Relaxed surfaces of Y10In3Bi3 (P-62m)

Miller indices refer to the conventional cell with roughly a = 8.9 Å, c = 6.5 Å. A slab's termination, or an adsorbate's site, needn't be the most stable one. Unless it was free, the lattice is the bulk crystal's, which may come from another functional.

A (0001) slab (6 Bi, 6 In and 20 Y atoms), relaxed in PBEsol with the first 16 atoms held:
32
Lattice="8.9421 0 0 -4.4711 7.7441 0 0 0 26.6588" pbc="T T F"
Y 4.471 2.581 10.828
Y 0 5.163 10.828
Bi 3.541 0 12.496
Y 6.818 0 12.496
Y 1.062 1.84 12.496
Bi -1.77 3.066 12.496
Bi 2.701 4.678 12.496
Y -3.409 5.905 12.496
Y 4.471 2.581 14.163
Y 0 5.163 14.163
Y 2.121 0 15.752
In 5.412 0 15.752
Y -1.061 1.837 15.752
In 1.765 3.057 15.752
In -2.706 4.687 15.752
Y 3.41 5.907 15.752
Y 4.471 2.581 7.653
Y 0 5.163 7.653
In 5.411 0 9.102
In 1.766 3.058 9.102
In -2.705 4.686 9.102
Y 2.216 0 9.435
Y -1.108 1.919 9.435
Y 3.363 5.825 9.435
Y 4.471 2.581 17.462
Y 0 5.163 17.462
Y 6.694 0 18.738
Y 1.124 1.947 18.738
Y -3.347 5.797 18.738
Bi 3.471 0 19.035
Bi -1.735 3.006 19.035
Bi 2.736 4.738 19.035

A (10-12) slab (12 Bi, 12 In and 40 Y atoms), relaxed in PBEsol:
64
Lattice="8.9421 0 0 0 16.802 0 0 0 26.683" pbc="T T F"
Bi 2.815 13.6 7.642
In 1.654 5.372 7.831
Y 8.836 7.766 8.252
Y 4.305 16.239 8.298
Y 7.876 4.221 8.445
Y 5.532 12.622 8.498
Bi 8.022 10.838 8.71
In 5.394 2.422 8.773
Y 2.19 2.6 9.08
Y 4.486 5.374 9.124
Y 2.277 11.01 9.161
Y 0.127 13.907 9.206
Y 7.866 0.876 9.813
Bi 2.707 8.004 9.823
Y 5.573 9.255 9.881
In 1.762 16.535 10.079
In 6.289 14.965 10.413
Bi 7.114 6.574 10.589
Y 1.048 5.487 11.147
Y 3.408 13.92 11.123
Y 4.536 0.757 11.279
Y 0.067 9.138 11.362
Bi 3.557 3.788 11.836
In 0.951 12.194 11.833
Y 6.785 3.789 11.904
Y 6.659 12.18 11.874
Y 4.42 6.811 12.336
Y 8.898 15.171 12.261
Y 1.085 2.089 12.597
Y 3.407 10.517 12.626
In 6.247 9.359 13.016
Bi 7.181 0.97 13.103
Bi 2.71 16.268 13.58
In 1.776 7.878 13.667
Y 7.878 6.72 14.057
Y 5.556 15.148 14.086
Y 8.891 10.426 14.347
Y 4.427 2.066 14.422
Y 2.188 5.058 14.809
Y 2.314 13.449 14.779
Bi 8.028 13.45 14.847
In 5.422 5.043 14.85
Y 4.538 8.099 15.321
Y 0.065 16.48 15.404
Y 5.519 11.751 15.536
Y 7.879 3.317 15.56
Bi 2.643 10.664 16.095
In 1.818 2.273 16.27
In 6.233 0.703 16.604
Y 1.102 7.983 16.802
Bi 7.178 9.234 16.86
Y 3.394 16.361 16.87
Y 4.598 3.331 17.477
Y 6.748 6.228 17.522
Y 0.014 11.864 17.559
Y 6.661 14.638 17.603
In 0.923 14.816 17.91
Bi 3.551 6.4 17.973
Y 1.061 4.615 18.185
Y 3.405 13.016 18.238
Y 8.777 0.998 18.385
Y 4.365 9.471 18.431
In 6.125 11.865 18.852
Bi 7.286 3.637 19.041

A (11-22) slab (12 Bi, 12 In and 40 Y atoms), relaxed in PBEsol with the first 32 atoms held:
64
Lattice="11.0627 0 0 0 15.4882 0 0 0 24.7275" pbc="T T F"
In 3.074 7.744 10.282
Y 8.507 5.905 10.354
Y 8.507 9.584 10.354
In 2.408 3.057 10.767
In 2.408 12.431 10.767
Y 2.12 0 10.977
Y 4.77 5.163 11.013
Y 4.77 10.325 11.013
Y 7.469 0 11.11
Y 10.348 2.581 11.076
Y 10.348 12.907 11.076
Bi 7.183 3.066 11.318
Bi 7.183 12.422 11.318
Y 1.078 5.907 11.736
Y 1.078 9.581 11.736
Bi 6.504 7.744 11.813
In 10.523 0 12.915
Y 4.893 1.84 12.986
Y 4.893 13.649 12.986
In 9.857 4.687 13.4
In 9.857 10.801 13.4
Y 1.156 2.581 13.645
Y 9.569 7.744 13.61
Y 1.156 12.907 13.645
Y 6.734 5.163 13.709
Y 3.855 7.744 13.742
Y 6.734 10.325 13.709
Bi 3.569 4.678 13.951
Bi 3.569 10.81 13.951
Bi 2.89 0 14.445
Y 8.527 1.837 14.368
Y 8.527 13.651 14.368
In 6.907 0 7.892
Y 1.308 1.878 8.13
Y 1.308 13.61 8.13
In 5.947 4.715 8.18
In 5.947 10.773 8.18
Y 8.26 2.729 8.295
Y 8.26 12.759 8.295
Y 2.862 5.21 8.387
Y 2.862 10.279 8.387
Bi 10.804 4.662 8.545
Bi 10.804 10.827 8.545
Y 5.865 7.744 8.571
Y 0.032 7.744 8.797
Bi 10.022 0 8.988
Y 4.821 1.881 9.227
Y 4.821 13.607 9.227
Y 1.176 5.89 15.536
Y 1.176 9.598 15.536
In 6.928 7.744 15.582
Y 5.94 0 15.98
Y 0.134 0 16.102
In 6.21 3.107 16.076
In 6.21 12.381 16.076
Y 3.216 2.575 16.365
Y 8.741 5.087 16.364
Y 8.741 10.401 16.364
Y 3.216 12.913 16.365
Bi 0.082 3.027 16.677
Y 4.773 5.875 16.666
Y 4.773 9.613 16.666
Bi 0.082 12.461 16.677
Bi 10.26 7.744 16.956

A (10-10) slab (6 Bi, 6 In and 20 Y atoms), relaxed in PBEsol:
32
Lattice="6.5131 0 0 0 8.9421 0 0 0 29.1766" pbc="T T F"
Bi 3.257 6.286 7.574
In 0 2.576 7.696
Y 1.613 8.937 8.223
Y 4.9 8.937 8.223
Y 3.257 3.407 8.739
Y 0 5.552 8.804
Bi 3.257 0.971 10.74
Y 0 2.396 10.7
Y 3.257 6.588 10.693
In 0 7.979 10.74
Y 3.257 3.415 12.569
Y 0 5.528 12.563
Y 1.587 0.006 13.295
Y 4.926 0.006 13.295
In 0 2.706 13.774
Bi 3.257 6.247 13.774
Bi 3.257 1.776 15.403
In 0 7.177 15.403
Y 1.587 4.477 15.882
Y 4.926 4.477 15.882
Y 0 1.056 16.614
Y 3.257 7.886 16.607
In 0 3.508 18.437
Bi 3.257 5.442 18.436
Y 3.257 2.117 18.483
Y 0 6.867 18.477
Y 0 1.081 20.373
Y 3.257 7.878 20.438
Y 1.613 4.466 20.954
Y 4.9 4.466 20.954
In 0 7.047 21.481
Bi 3.257 1.815 21.602
